Relaxed structures from a DFT study of Pb on Sn's site in Zn2SnO4 (P4122)

They can include metastable forms and reference structures, such as a clean host or a free molecule. Learned potentials proposed many of the starting structures, and made any amorphous part.

A periodic cell (O160PbSn39Zn80), relaxed in r2SCAN:
280
Lattice="6.133 12.266 -8.6148 6.133 12.266 8.6148 12.266 -6.133 -8.6148" pbc="T T T"
Zn 17.024 6.134 -15.077
O 18.343 7.702 -15.129
O 16.817 3.206 -13.004
O 16.832 6.074 -12.975
O 16.821 9.341 -13.005
Sn 15.33 4.702 -12.923
O 13.832 6.075 -12.868
Zn 18.396 10.893 -12.917
O 13.848 9.335 -12.842
O 19.973 9.346 -12.829
Zn 16.843 7.693 -11.849
O 15.191 4.556 -10.853
O 15.193 10.687 -10.853
Zn 13.642 0.002 -10.769
Sn 13.698 3.066 -10.771
O 12.325 4.567 -10.823
Zn 13.643 6.132 -10.769
Sn 13.704 9.194 -10.773
Sn 19.829 9.201 -10.761
O 12.332 10.693 -10.831
O 18.457 10.702 -10.818
Zn 19.776 12.268 -10.767
O 12.324 1.568 -10.715
O 15.194 1.579 -10.687
O 12.325 7.698 -10.714
O 15.197 7.709 -10.686
O 18.457 7.699 -10.713
O 18.457 13.833 -10.714
O 21.329 13.846 -10.687
Zn 10.707 4.574 -9.695
Zn 16.836 4.579 -9.695
Zn 10.721 10.666 -9.706
Zn 16.836 10.712 -9.695
O 13.832 0.065 -8.669
O 13.843 2.928 -8.701
O 13.834 6.192 -8.669
O 7.712 9.046 -8.7
O 13.844 9.059 -8.701
O 7.605 12.254 -8.696
O 13.846 12.325 -8.669
O 19.968 12.327 -8.668
O 19.979 15.193 -8.7
Zn 12.24 -4.743 -8.629
O 10.701 0.058 -8.56
Zn 12.265 1.378 -8.615
Sn 15.333 1.437 -8.617
O 10.703 6.185 -8.559
O 16.832 6.193 -8.561
Zn 12.268 7.505 -8.613
Zn 18.398 7.509 -8.613
Sn 9.202 7.555 -8.614
Sn 15.333 7.566 -8.615
O 16.839 12.326 -8.562
Zn 18.403 13.643 -8.614
Zn 12.29 13.651 -8.597
Sn 15.343 13.701 -8.619
Sn 21.469 13.701 -8.617
O 10.688 2.928 -8.531
O 10.691 9.046 -8.527
O 16.819 9.063 -8.533
O 10.791 12.251 -8.53
O 16.826 15.197 -8.532
Zn 13.82 -1.543 -7.532
Zn 7.69 4.569 -7.541
Zn 13.821 4.573 -7.543
Zn 7.678 10.669 -7.524
Zn 13.82 10.707 -7.542
Zn 19.955 10.708 -7.541
Zn 19.955 16.839 -7.542
O 9.341 -4.556 -6.543
Sn 10.834 -3.064 -6.46
Zn 10.888 0.001 -6.459
O 9.341 1.578 -6.545
O 12.207 1.566 -6.514
O 15.472 1.578 -6.546
Sn 10.834 3.067 -6.461
Zn 10.888 6.131 -6.458
Zn 17.021 6.133 -6.462
O 6.074 7.701 -6.513
O 9.339 7.708 -6.544
O 12.205 7.697 -6.513
O 15.471 7.712 -6.546
O 18.338 7.701 -6.515
Sn 4.696 9.198 -6.459
Sn 10.832 9.199 -6.457
Sn 16.965 9.202 -6.464
Zn 17.02 12.268 -6.463
O 12.221 13.836 -6.499
O 15.477 13.846 -6.546
O 18.341 13.834 -6.515
O 21.605 13.843 -6.546
Sn 16.968 15.335 -6.461
Zn 17.022 18.398 -6.461
O 9.337 -1.577 -6.378
O 12.205 -1.563 -6.399
O 9.336 4.553 -6.378
O 12.208 4.566 -6.406
O 15.468 4.555 -6.38
O 6.068 10.696 -6.396
O 9.333 10.686 -6.376
O 12.216 10.688 -6.391
O 15.468 10.688 -6.379
O 18.337 10.703 -6.412
Zn 10.914 12.266 -6.424
O 9.37 13.84 -6.447
Sn 10.85 15.339 -6.441
O 12.217 16.844 -6.391
O 15.471 16.821 -6.377
O 18.341 16.834 -6.406
O 21.601 16.821 -6.378
Zn 7.695 1.554 -5.389
Zn 13.827 1.556 -5.388
Zn 7.694 7.687 -5.387
Zn 13.826 7.688 -5.389
Zn 7.676 13.829 -5.358
Zn 13.84 13.823 -5.378
Zn 19.96 13.824 -5.388
Zn 19.96 19.953 -5.39
O 10.698 -0.058 -4.359
O 4.557 3.212 -4.398
O 10.688 3.207 -4.392
O 16.817 3.206 -4.396
O 4.566 6.074 -4.362
O 10.697 6.071 -4.359
O 16.83 6.071 -4.364
O 10.684 9.335 -4.388
O 16.817 9.341 -4.395
O 16.827 12.21 -4.364
O 10.697 15.485 -4.371
O 16.822 15.474 -4.391
O 10.698 18.345 -4.359
O 16.834 18.339 -4.36
Zn 6.137 -1.379 -4.311
Sn 9.199 -1.432 -4.308
O 7.699 -0.059 -4.253
O 13.832 -0.057 -4.252
Sn 9.197 4.698 -4.308
Sn 15.329 4.699 -4.31
Zn 6.133 4.758 -4.309
Zn 12.265 4.757 -4.307
O 7.699 6.074 -4.254
O 13.831 6.074 -4.255
Sn 9.197 10.829 -4.305
Sn 15.329 10.832 -4.308
Zn 6.129 10.887 -4.301
Zn 12.269 10.878 -4.297
Zn 18.395 10.9 -4.316
O 10.705 12.195 -4.34
O 19.966 12.212 -4.254
Sn 9.2 16.969 -4.303
Zn 12.266 17.03 -4.296
Sn 15.333 16.967 -4.307
Zn 18.399 17.023 -4.307
O 7.71 3.202 -4.225
O 13.843 3.204 -4.225
O 7.709 9.335 -4.222
O 13.846 9.333 -4.221
O 19.966 9.35 -4.241
O 7.695 12.202 -4.245
O 13.831 12.205 -4.25
O 13.848 15.472 -4.22
O 19.977 15.472 -4.225
O 13.836 18.342 -4.25
Zn 4.585 1.564 -3.251
Zn 10.709 1.561 -3.234
Zn 4.576 7.693 -3.233
Zn 10.707 7.688 -3.231
Zn 16.827 7.693 -3.242
Zn 10.709 13.826 -3.228
Zn 16.843 13.827 -3.235
Zn 10.712 19.963 -3.233
Zn 16.844 19.958 -3.235
Zn 7.508 -0.001 -2.151
O 2.894 1.574 -2.163
Sn 7.563 3.065 -2.155
Sn 13.698 3.066 -2.155
O 2.923 4.551 -2.239
O 6.192 4.568 -2.212
O 9.057 4.554 -2.238
O 12.324 4.566 -2.209
O 15.191 4.555 -2.239
Zn 7.51 6.132 -2.153
Zn 13.642 6.132 -2.155
Sn 7.564 9.196 -2.153
Sn 13.698 9.197 -2.152
Sn 19.811 9.204 -2.17
O 6.19 10.697 -2.204
O 9.056 10.685 -2.234
O 12.326 10.697 -2.202
O 15.19 10.687 -2.237
O 18.447 10.712 -2.221
Zn 13.644 12.265 -2.152
Sn 13.7 15.331 -2.151
O 9.057 16.824 -2.233
O 12.329 16.834 -2.2
O 15.194 16.821 -2.236
Zn 13.646 18.4 -2.152
Sn 13.702 21.465 -2.155
O 6.186 1.566 -2.096
O 9.061 1.578 -2.074
O 6.19 7.697 -2.098
O 9.06 7.708 -2.07
O 12.322 7.698 -2.099
O 15.19 7.709 -2.069
O 18.441 7.702 -2.112
Zn 7.508 12.264 -2.149
O 9.059 13.845 -2.07
O 12.326 13.832 -2.098
O 15.197 13.844 -2.07
O 12.327 19.965 -2.099
O 15.198 19.976 -2.069
Zn 4.574 4.587 -1.084
Zn 10.704 4.578 -1.082
Zn 16.838 4.58 -1.082
Zn 10.704 10.709 -1.08
Zn 16.836 10.712 -1.082
Zn 10.705 16.845 -1.081
O 7.721 2.928 -0.084
O 1.508 2.965 -0.098
O 7.698 6.191 -0.053
O 13.825 6.191 -0.054
O 7.71 9.057 -0.083
O 13.839 9.059 -0.082
O 7.699 12.325 -0.051
O 13.834 12.325 -0.053
O 7.71 15.192 -0.079
O 13.845 15.19 -0.082
O 13.832 18.453 -0.052
Pb 3.065 1.387 0.003
Zn 6.133 7.509 0.002
Zn 12.261 7.508 -0.001
Sn 9.199 7.564 0
Sn 15.323 7.565 0.003
Zn 12.267 13.641 0
Sn 9.2 13.698 0
Sn 15.335 13.698 0
Zn 12.267 19.773 0.001
O 4.623 2.963 0.102
O 4.565 6.196 0.055
O 10.698 6.19 0.054
O 16.82 6.192 0.055
O 4.554 9.063 0.081
O 10.686 9.061 0.083
O 16.809 9.064 0.084
O 10.699 12.325 0.053
O 10.688 15.195 0.08
O 10.701 18.459 0.053
O 10.689 21.33 0.084
Zn 7.69 4.574 1.077
Zn 7.689 10.704 1.073
Zn 13.823 10.707 1.074
O 6.074 7.701 2.1
O 9.341 7.709 2.069
O 12.207 7.699 2.1
O 9.341 13.845 2.07
O 12.207 13.833 2.099
Sn 10.834 15.334 2.148
O 3.206 4.552 2.241
Zn 4.757 6.135 2.155
Sn 4.699 9.2 2.15
Sn 10.834 9.199 2.153
O 6.072 10.699 2.203
O 9.338 10.685 2.235
O 12.208 10.699 2.206
Zn 10.889 12.265 2.152
O 9.339 16.823 2.232
O 12.207 16.834 2.206
Zn 10.89 18.4 2.153
Zn 7.695 7.686 3.226
Zn 7.693 13.823 3.225
O 10.69 9.338 4.222
O 10.703 12.202 4.249
Sn 9.2 10.83 4.306
Zn 6.13 10.881 4.299
O 7.694 12.197 4.344
Sn 9.197 16.969 4.302
O 7.715 9.333 4.39
O 6.184 10.688 6.393
O 9.065 10.688 6.378
Zn 7.484 12.267 6.429

A periodic cell (O160PbSn39Zn80, charge -1, atomic moments summing to 0.7 μB), relaxed in r2SCAN:
280
Lattice="6.133 12.266 -8.6148 6.133 12.266 8.6148 12.266 -6.133 -8.6148" pbc="T T T"
Zn 17.028 6.134 -15.077
O 18.345 7.701 -15.12
O 16.812 3.203 -13
O 16.829 6.074 -12.974
O 16.823 9.341 -13.002
Sn 15.328 4.702 -12.923
O 13.828 6.075 -12.867
Zn 18.398 10.891 -12.917
O 13.851 9.332 -12.845
O 19.97 9.346 -12.827
Zn 16.847 7.695 -11.852
O 15.188 4.557 -10.852
O 15.195 10.684 -10.855
Zn 13.641 -0.004 -10.768
Sn 13.697 3.063 -10.773
O 12.323 4.564 -10.824
Zn 13.64 6.128 -10.767
Sn 13.707 9.189 -10.777
Sn 19.831 9.203 -10.762
O 12.334 10.686 -10.839
O 18.457 10.703 -10.816
Zn 19.776 12.267 -10.767
O 12.323 1.565 -10.716
O 15.194 1.579 -10.688
O 12.325 7.695 -10.716
O 15.199 7.705 -10.687
O 18.458 7.7 -10.712
O 18.46 13.832 -10.715
O 21.331 13.847 -10.687
Zn 10.706 4.571 -9.697
Zn 16.834 4.579 -9.698
Zn 10.725 10.659 -9.707
Zn 16.836 10.711 -9.697
O 13.832 0.065 -8.669
O 13.842 2.928 -8.702
O 13.832 6.191 -8.67
O 7.711 9.037 -8.696
O 13.843 9.058 -8.704
O 7.576 12.229 -8.702
O 13.85 12.323 -8.674
O 19.972 12.327 -8.669
O 19.979 15.192 -8.7
Zn 12.245 -4.741 -8.623
O 10.703 0.055 -8.56
Zn 12.267 1.376 -8.615
Sn 15.333 1.435 -8.618
O 10.705 6.179 -8.558
O 16.833 6.192 -8.56
Sn 9.202 7.548 -8.615
Zn 12.267 7.506 -8.613
Zn 18.399 7.509 -8.613
Sn 15.333 7.565 -8.617
O 16.843 12.324 -8.564
Zn 18.407 13.641 -8.613
Zn 12.286 13.655 -8.601
Sn 15.345 13.698 -8.623
Sn 21.472 13.701 -8.619
O 10.69 2.925 -8.532
O 10.692 9.036 -8.529
O 16.819 9.062 -8.535
O 10.821 12.226 -8.521
O 16.829 15.196 -8.535
Zn 13.816 -1.558 -7.543
Zn 7.688 4.565 -7.544
Zn 13.819 4.57 -7.545
Zn 7.669 10.661 -7.52
Zn 13.816 10.706 -7.545
Zn 19.956 10.707 -7.541
Zn 19.953 16.835 -7.544
O 9.341 -4.557 -6.539
Sn 10.836 -3.065 -6.458
Zn 10.891 0 -6.46
O 9.341 1.574 -6.546
O 12.208 1.567 -6.515
O 15.47 1.577 -6.548
Sn 10.834 3.066 -6.463
Zn 10.89 6.13 -6.458
Zn 17.023 6.134 -6.461
O 6.073 7.7 -6.513
O 9.338 7.701 -6.544
O 12.205 7.693 -6.512
O 15.471 7.71 -6.547
O 18.339 7.701 -6.518
Sn 4.693 9.196 -6.455
Sn 10.83 9.195 -6.459
Sn 16.964 9.202 -6.466
Zn 17.02 12.268 -6.463
O 12.228 13.835 -6.499
O 15.481 13.841 -6.548
O 18.344 13.834 -6.516
O 21.605 13.84 -6.547
Sn 16.969 15.333 -6.464
Zn 17.02 18.397 -6.461
O 9.337 -1.578 -6.378
O 12.205 -1.561 -6.397
O 9.336 4.55 -6.38
O 12.208 4.565 -6.407
O 15.466 4.553 -6.383
O 6.064 10.693 -6.386
O 9.33 10.678 -6.374
O 12.22 10.679 -6.384
O 15.466 10.688 -6.38
O 18.337 10.703 -6.414
Zn 10.924 12.266 -6.421
O 9.382 13.833 -6.424
Sn 10.849 15.337 -6.446
O 12.218 16.845 -6.386
O 15.469 16.818 -6.379
O 18.341 16.834 -6.407
O 21.597 16.818 -6.377
Zn 7.695 1.552 -5.391
Zn 13.828 1.554 -5.39
Zn 7.694 7.685 -5.388
Zn 13.826 7.687 -5.391
Zn 7.688 13.827 -5.356
Zn 13.843 13.818 -5.381
Zn 19.961 13.822 -5.39
Zn 19.96 19.952 -5.391
O 10.7 -0.058 -4.359
O 4.561 3.211 -4.399
O 10.69 3.205 -4.393
O 16.816 3.204 -4.399
O 4.567 6.075 -4.364
O 10.697 6.068 -4.361
O 16.828 6.07 -4.369
O 10.681 9.328 -4.387
O 16.815 9.335 -4.397
O 16.829 12.208 -4.366
O 10.7 15.49 -4.37
O 16.824 15.472 -4.393
O 10.695 18.347 -4.36
O 16.832 18.337 -4.362
Zn 6.137 -1.381 -4.313
Sn 9.2 -1.432 -4.309
O 7.7 -0.06 -4.254
Sn 9.196 4.695 -4.31
Sn 15.327 4.698 -4.313
Zn 6.131 4.756 -4.31
Zn 12.264 4.755 -4.307
O 7.698 6.071 -4.255
O 13.829 6.073 -4.255
Sn 9.197 10.828 -4.304
Sn 15.332 10.829 -4.307
Zn 6.127 10.887 -4.298
Zn 12.273 10.868 -4.298
Zn 18.399 10.896 -4.317
O 10.71 12.188 -4.335
O 19.968 12.213 -4.254
Sn 9.197 16.969 -4.305
Zn 12.262 17.03 -4.296
Sn 15.331 16.963 -4.308
Zn 18.397 17.022 -4.308
O 13.83 -0.055 -4.249
O 7.711 3.199 -4.23
O 13.842 3.202 -4.226
O 7.708 9.331 -4.222
O 13.846 9.329 -4.219
O 19.963 9.352 -4.244
O 7.695 12.2 -4.239
O 13.834 12.202 -4.247
O 13.851 15.465 -4.219
O 19.974 15.471 -4.226
O 13.834 18.34 -4.247
Zn 4.58 1.562 -3.249
Zn 10.713 1.562 -3.236
Zn 4.575 7.691 -3.233
Zn 10.706 7.686 -3.231
Zn 16.825 7.69 -3.242
Zn 10.711 13.829 -3.237
Zn 16.844 13.826 -3.238
Zn 10.714 19.964 -3.236
Zn 16.845 19.958 -3.238
O 2.883 1.567 -2.184
Sn 7.564 3.06 -2.159
Sn 13.7 3.065 -2.156
O 2.925 4.552 -2.239
O 6.194 4.565 -2.217
O 9.059 4.552 -2.241
O 12.324 4.565 -2.21
O 15.191 4.556 -2.24
Zn 7.508 6.129 -2.154
Zn 13.641 6.131 -2.154
Sn 7.563 9.194 -2.154
Sn 13.698 9.193 -2.15
Sn 19.813 9.201 -2.168
O 6.189 10.696 -2.203
O 9.057 10.682 -2.231
O 12.326 10.693 -2.201
O 15.192 10.682 -2.236
O 18.445 10.711 -2.227
Zn 13.641 12.262 -2.154
Sn 13.701 15.328 -2.153
O 9.058 16.827 -2.231
O 12.329 16.831 -2.201
O 15.194 16.818 -2.236
Zn 13.644 18.398 -2.153
Sn 13.703 21.462 -2.152
Zn 7.503 -0.006 -2.149
O 6.188 1.561 -2.103
O 9.064 1.577 -2.078
O 6.189 7.695 -2.098
O 9.058 7.704 -2.07
O 12.32 7.694 -2.098
O 15.187 7.703 -2.068
O 18.434 7.701 -2.113
Zn 7.508 12.263 -2.15
O 9.062 13.847 -2.07
O 12.325 13.829 -2.098
O 15.198 13.84 -2.071
O 12.327 19.962 -2.099
O 15.2 19.971 -2.069
Zn 4.577 4.579 -1.08
Zn 10.703 4.577 -1.085
Zn 16.841 4.58 -1.081
Zn 10.703 10.709 -1.082
Zn 16.841 10.706 -1.081
Zn 10.705 16.845 -1.082
O 7.726 2.926 -0.089
O 1.487 2.964 -0.1
O 7.697 6.187 -0.054
O 13.822 6.189 -0.053
O 7.708 9.055 -0.083
O 13.836 9.055 -0.08
O 7.7 12.324 -0.054
O 13.834 12.321 -0.055
O 7.711 15.192 -0.079
O 13.846 15.186 -0.083
O 13.832 18.447 -0.054
Pb 3.066 1.359 0.003
Zn 6.134 7.507 0.001
Zn 12.26 7.509 -0.001
Sn 9.198 7.561 0
Sn 15.322 7.562 0.006
Zn 12.269 13.639 -0.001
Sn 9.202 13.698 -0.001
Sn 15.336 13.693 -0.002
Zn 12.27 19.774 0.002
O 4.642 2.966 0.101
O 4.567 6.197 0.054
O 10.697 6.188 0.054
O 16.818 6.189 0.061
O 4.552 9.064 0.078
O 10.684 9.058 0.082
O 16.804 9.062 0.088
O 10.701 12.323 0.054
O 10.689 15.195 0.08
O 10.705 18.459 0.053
O 10.69 21.331 0.086
Zn 7.684 4.567 1.073
Zn 7.688 10.703 1.071
Zn 13.822 10.703 1.072
O 6.073 7.7 2.099
O 9.34 7.705 2.069
O 12.205 7.697 2.1
Sn 4.696 9.199 2.146
O 9.341 13.844 2.069
O 12.208 13.832 2.096
Sn 10.834 15.335 2.149
O 3.202 4.552 2.24
Zn 4.755 6.131 2.153
Sn 10.832 9.198 2.151
O 6.07 10.697 2.2
O 9.336 10.683 2.233
O 12.208 10.697 2.204
Zn 10.89 12.264 2.153
O 9.339 16.824 2.232
O 12.209 16.834 2.204
Zn 10.89 18.398 2.153
Zn 7.694 7.684 3.226
Zn 7.692 13.824 3.23
O 10.69 9.335 4.221
O 10.704 12.2 4.244
Sn 9.199 10.831 4.306
Zn 6.127 10.87 4.299
O 7.686 12.191 4.339
Sn 9.198 16.966 4.305
O 7.718 9.328 4.39
O 6.179 10.68 6.385
O 9.068 10.681 6.378
Zn 7.472 12.268 6.428

A periodic cell (O64PbSn15Zn32), relaxed in HSE06:
112
Lattice="6.133 6.133 -8.6148 6.133 -6.133 -8.6148 -6.133 6.133 -8.6148" pbc="T T T"
Zn 4.751 6.135 -23.697
O 4.547 3.205 -21.634
O 4.56 6.063 -21.59
Zn 6.129 4.749 -21.538
O 7.715 3.201 -21.446
O 2.929 4.545 -19.482
O 2.898 1.583 -19.372
Sn 7.57 3.067 -19.386
O 6.207 4.562 -19.439
O 6.199 1.575 -19.335
O 9.057 1.586 -19.293
O 2.934 7.72 -19.291
Zn 4.582 4.589 -18.313
O 7.711 0.074 -17.282
O 7.721 2.935 -17.324
O 1.526 2.963 -17.34
O 1.573 6.208 -17.285
O 1.584 9.056 -17.326
O 4.638 0.012 -17.158
O 10.686 0.075 -17.183
Pb 3.066 1.403 -17.232
Zn 6.152 1.397 -17.219
Sn 9.198 1.444 -17.233
O 4.56 6.207 -17.18
Sn 3.067 7.573 -17.231
O 4.607 2.963 -17.125
Zn 1.55 4.59 -16.152
Zn 1.54 10.68 -16.142
O 9.342 1.586 -15.173
O 3.198 7.719 -15.172
O -0.068 1.576 -15.13
O 3.234 1.582 -15.093
O 6.074 1.58 -15.116
Sn -1.438 3.068 -15.077
Sn 4.706 3.074 -15.063
Zn -1.388 6.133 -15.081
Zn 4.746 6.136 -15.077
O -0.078 7.709 -15.13
Sn -1.448 9.201 -15.078
O 3.197 -1.583 -14.986
O 9.334 -1.582 -14.988
Zn 4.774 0.004 -15.049
O 3.202 4.545 -14.984
O -0.075 4.563 -15.027
O 6.066 4.57 -15.019
O -0.081 10.69 -15.022
Zn 1.547 1.556 -13.983
Zn 7.702 1.557 -13.995
Zn 1.551 7.687 -14.002
O 4.538 -2.932 -13.021
O 4.561 -0.077 -12.963
O -1.583 3.201 -13.018
O 4.555 3.212 -13.005
O -1.571 6.057 -12.981
O 4.554 6.063 -12.977
Sn 3.063 -1.442 -12.926
Zn 6.134 -1.383 -12.925
Sn 9.201 -1.439 -12.929
O 1.57 -0.076 -12.869
O 7.711 -0.069 -12.873
Zn 0.002 4.749 -12.927
Sn 3.065 4.694 -12.923
Zn 6.13 4.749 -12.925
O 1.573 6.062 -12.875
O 7.71 -2.919 -12.845
O 1.585 3.205 -12.83
O 7.726 3.201 -12.83
Zn -1.548 7.688 -11.866
Zn 4.563 7.69 -11.855
Zn -1.552 1.555 -11.847
Zn 4.582 1.557 -11.846
O 2.927 -1.586 -10.865
O -3.198 4.55 -10.864
O 2.931 4.551 -10.864
Sn 7.558 -3.06 -10.786
O 6.198 -1.563 -10.832
Zn 1.387 0 -10.769
Zn 7.518 0.003 -10.773
Sn 1.446 3.068 -10.771
Sn 7.577 3.07 -10.771
O 0.08 4.557 -10.829
O 6.2 4.553 -10.832
Zn 1.381 6.135 -10.768
O 6.191 -4.554 -10.734
O 0.076 1.575 -10.72
O 2.932 1.587 -10.676
O 6.21 1.576 -10.722
Zn 4.577 -1.551 -9.697
Zn -1.541 4.548 -9.709
Zn 4.58 4.582 -9.695
O 1.574 0.075 -8.667
O 1.586 2.933 -8.711
O -4.639 6.144 -8.693
Zn 6.113 -4.736 -8.632
O 4.558 0.074 -8.568
Zn 0.001 1.385 -8.615
Sn 3.066 1.443 -8.617
Zn 6.131 1.385 -8.62
O 4.543 -3.199 -8.525
O -1.584 2.924 -8.524
O 4.547 2.933 -8.525
Zn 1.555 -1.55 -7.538
Zn 1.552 4.582 -7.54
O 3.2 1.586 -6.558
O -0.078 1.576 -6.514
Sn -1.446 3.069 -6.465
O 3.205 -1.587 -6.371
O -0.069 4.553 -6.404
Zn 1.55 1.557 -5.388
Sn 3.069 -1.442 -4.311
O 1.571 -0.078 -4.272
Zn 1.357 0.004 -2.186

A periodic cell (O64PbSn15Zn32, charge -1, net moment 1 μB), relaxed in HSE06:
112
Lattice="6.133 6.133 -8.6148 6.133 -6.133 -8.6148 -6.133 6.133 -8.6148" pbc="T T T"
Zn 4.759 6.139 -23.701
O 6.044 4.553 -23.622
O 4.545 3.209 -21.636
O 4.559 6.068 -21.592
Zn 6.125 4.751 -21.536
O 7.712 3.2 -21.448
O 2.933 4.554 -19.48
O 6.194 1.577 -19.35
Sn 7.563 3.068 -19.387
O 6.208 4.569 -19.446
O 9.049 1.59 -19.296
O 2.938 7.72 -19.292
Zn 4.587 4.573 -18.298
O 1.433 3.005 -17.355
O 7.718 0.081 -17.286
O 7.73 2.943 -17.328
O 1.569 6.21 -17.285
O 1.581 9.043 -17.326
O 10.678 0.081 -17.179
Pb 3.066 1.324 -17.233
Zn 6.135 1.405 -17.216
Sn 9.198 1.451 -17.233
O 4.563 6.21 -17.18
Sn 3.066 7.565 -17.232
O 4.752 -0.074 -17.121
O 4.699 3.005 -17.11
Zn 1.546 4.574 -16.167
Zn 7.677 4.578 -16.146
Zn 1.521 10.672 -16.145
O 9.35 1.589 -15.17
O 3.194 7.719 -15.173
O -0.062 1.577 -15.114
O 6.097 1.587 -15.1
Sn -1.43 3.07 -15.076
Sn 4.709 3.07 -15.072
Zn -1.389 6.132 -15.08
Zn 4.744 6.133 -15.077
O -0.082 7.711 -15.131
Sn -1.455 9.203 -15.077
O 3.184 -1.592 -14.987
O 9.328 -1.578 -14.99
Zn 4.788 0.017 -15.046
O 3.279 1.579 -14.989
O -0.076 4.57 -15.02
O 3.199 4.554 -14.984
O 6.071 4.581 -15
Zn 1.573 1.559 -13.987
Zn 7.713 1.56 -13.994
Zn 1.549 7.689 -14.002
O 4.524 -2.937 -13.023
O 4.566 -0.087 -12.951
O -1.58 3.2 -13.016
O 4.566 3.234 -12.996
O -1.568 6.056 -12.986
O 4.547 6.073 -12.98
O 7.699 -2.899 -12.854
Sn 3.061 -1.44 -12.928
Zn 6.139 -1.384 -12.923
Sn 9.2 -1.435 -12.926
O 1.566 -0.077 -12.864
O 7.718 -0.06 -12.87
Sn -3.062 4.692 -12.923
Sn 3.064 4.697 -12.924
Zn 6.126 4.749 -12.927
Zn 0.006 4.751 -12.929
O 1.573 6.068 -12.873
O 1.587 3.21 -12.828
O 7.741 3.196 -12.827
Zn 4.586 1.565 -11.865
Zn -1.575 7.691 -11.862
Zn 4.553 7.693 -11.856
Zn -1.55 1.556 -11.847
O 2.927 -1.586 -10.864
O 6.194 -1.552 -10.851
O -3.185 4.542 -10.863
O 6.194 4.54 -10.853
O 2.936 4.555 -10.86
O -3.281 7.713 -10.861
Sn 7.556 -3.063 -10.778
Zn 1.388 -0.001 -10.77
Zn 7.521 0 -10.772
Sn 1.454 3.07 -10.774
Sn 7.581 3.072 -10.77
O 0.088 4.553 -10.844
Zn 1.374 6.139 -10.764
O 6.168 -4.546 -10.75
O 0.081 1.578 -10.72
O 2.936 1.588 -10.678
O 6.21 1.576 -10.726
Zn 4.588 -1.555 -9.704
Zn -1.522 4.539 -9.705
Zn 4.593 4.597 -9.696
O 1.574 0.076 -8.666
O 1.587 2.938 -8.711
O -4.753 6.059 -8.729
Zn 6.13 -4.728 -8.634
O 4.558 0.076 -8.569
Zn 0 1.384 -8.612
Sn 3.066 1.446 -8.617
Zn 6.132 1.384 -8.623
O 4.535 -3.191 -8.522
O -1.582 2.91 -8.525
O 4.546 2.938 -8.525
Zn 1.538 4.597 -7.54
O 3.195 1.587 -6.557
O -0.078 1.577 -6.51
Sn -1.449 3.072 -6.466
O 3.204 -1.587 -6.371
O -0.062 4.541 -6.383
Zn 1.545 1.565 -5.37
O 1.566 -0.087 -4.284
Zn 1.344 0.016 -2.189

A periodic cell (O64PbSn15Zn32, charge +1, net moment 1 μB), relaxed in HSE06:
112
Lattice="6.133 6.133 -8.6148 6.133 -6.133 -8.6148 -6.133 6.133 -8.6148" pbc="T T T"
Zn 4.742 6.133 -23.692
O 4.54 3.197 -21.632
O 4.558 6.057 -21.59
Zn 6.129 4.749 -21.538
O 7.708 3.205 -21.448
O 2.93 4.51 -19.479
Sn 7.563 3.068 -19.389
O 6.204 4.566 -19.441
O 6.186 1.577 -19.33
O 9.046 1.584 -19.292
O 2.945 7.702 -19.287
Zn 4.586 4.598 -18.32
O 7.703 0.072 -17.279
O 1.527 2.947 -17.345
O 7.709 2.935 -17.324
O 1.573 6.204 -17.289
O 1.592 9.052 -17.331
O 4.613 0.021 -17.16
O 10.678 0.082 -17.18
Pb 3.067 1.429 -17.222
Zn 6.152 1.394 -17.218
Sn 9.183 1.449 -17.231
O 4.566 6.199 -17.171
Sn 3.074 7.559 -17.223
O 4.604 2.967 -17.125
Zn 1.551 4.592 -16.148
Zn 1.536 10.645 -16.131
O -0.063 1.57 -15.152
O 9.339 1.588 -15.171
O 3.199 7.715 -15.168
O 3.22 1.584 -15.093
O 6.067 1.583 -15.113
Sn -1.437 3.066 -15.079
Sn 4.706 3.076 -15.062
Zn -1.385 6.132 -15.083
Zn 4.743 6.144 -15.071
O -0.078 7.71 -15.129
Sn -1.452 9.199 -15.074
O 3.191 -1.579 -14.992
O 9.331 -1.583 -14.981
Zn 4.775 0.002 -15.047
O 3.209 4.54 -14.979
O -0.074 4.559 -15.026
O 6.078 4.574 -15.009
O -0.083 10.692 -15.028
Zn 7.702 1.55 -13.995
Zn 1.53 1.558 -13.972
Zn 1.548 7.692 -13.999
O 4.534 -2.926 -13.021
O 4.555 -0.071 -12.967
O -1.576 3.188 -13.018
O 4.586 3.23 -12.991
Zn 6.127 4.723 -12.953
O -1.574 6.05 -12.98
O 4.567 6.056 -12.97
Sn 3.057 -1.44 -12.927
Zn 6.127 -1.375 -12.928
Sn 9.199 -1.443 -12.923
O 1.566 -0.072 -12.871
O 7.71 -0.068 -12.859
Sn -3.046 4.671 -12.926
Zn 0.012 4.745 -12.93
Sn 3.065 4.702 -12.919
O 1.574 6.066 -12.872
O 7.7 -2.922 -12.842
O 1.597 3.208 -12.828
O 7.715 3.213 -12.821
Zn -1.534 7.681 -11.883
Zn 4.552 7.693 -11.857
Zn -1.535 1.541 -11.844
Zn 4.576 1.55 -11.84
O 2.92 -1.585 -10.867
O -3.184 4.538 -10.867
O 2.945 4.55 -10.861
Sn 7.533 -3.051 -10.791
O 6.187 -1.551 -10.829
Zn 1.388 0 -10.768
Zn 7.508 0.005 -10.769
Sn 1.452 3.067 -10.768
Sn 7.617 3.052 -10.768
O 0.086 4.56 -10.83
O 6.241 4.614 -10.807
Zn 1.378 6.14 -10.767
O -3.278 7.648 -10.771
O 6.182 -4.553 -10.733
O 0.082 1.577 -10.716
O 2.936 1.588 -10.674
O 6.21 1.61 -10.72
Zn 4.559 -1.544 -9.698
Zn -1.523 4.541 -9.7
Zn 4.549 4.592 -9.662
O -4.656 6.112 -8.764
O 1.576 0.076 -8.666
O 1.588 2.933 -8.709
Zn 6.084 -4.719 -8.647
O 4.559 0.078 -8.566
Zn 0.005 1.384 -8.613
Sn 3.067 1.445 -8.613
Zn 6.131 1.385 -8.614
O 4.533 -3.194 -8.525
O -1.582 2.918 -8.521
O 4.55 2.938 -8.522
Zn 1.564 -1.549 -7.551
Zn 1.552 4.578 -7.537
O 3.197 1.583 -6.552
O -0.077 1.574 -6.504
Sn -1.448 3.069 -6.463
O 3.198 -1.585 -6.362
O -0.073 4.555 -6.405
Zn 1.548 1.582 -5.396
O 1.56 -0.077 -4.222
Zn 1.414 0.024 -2.189
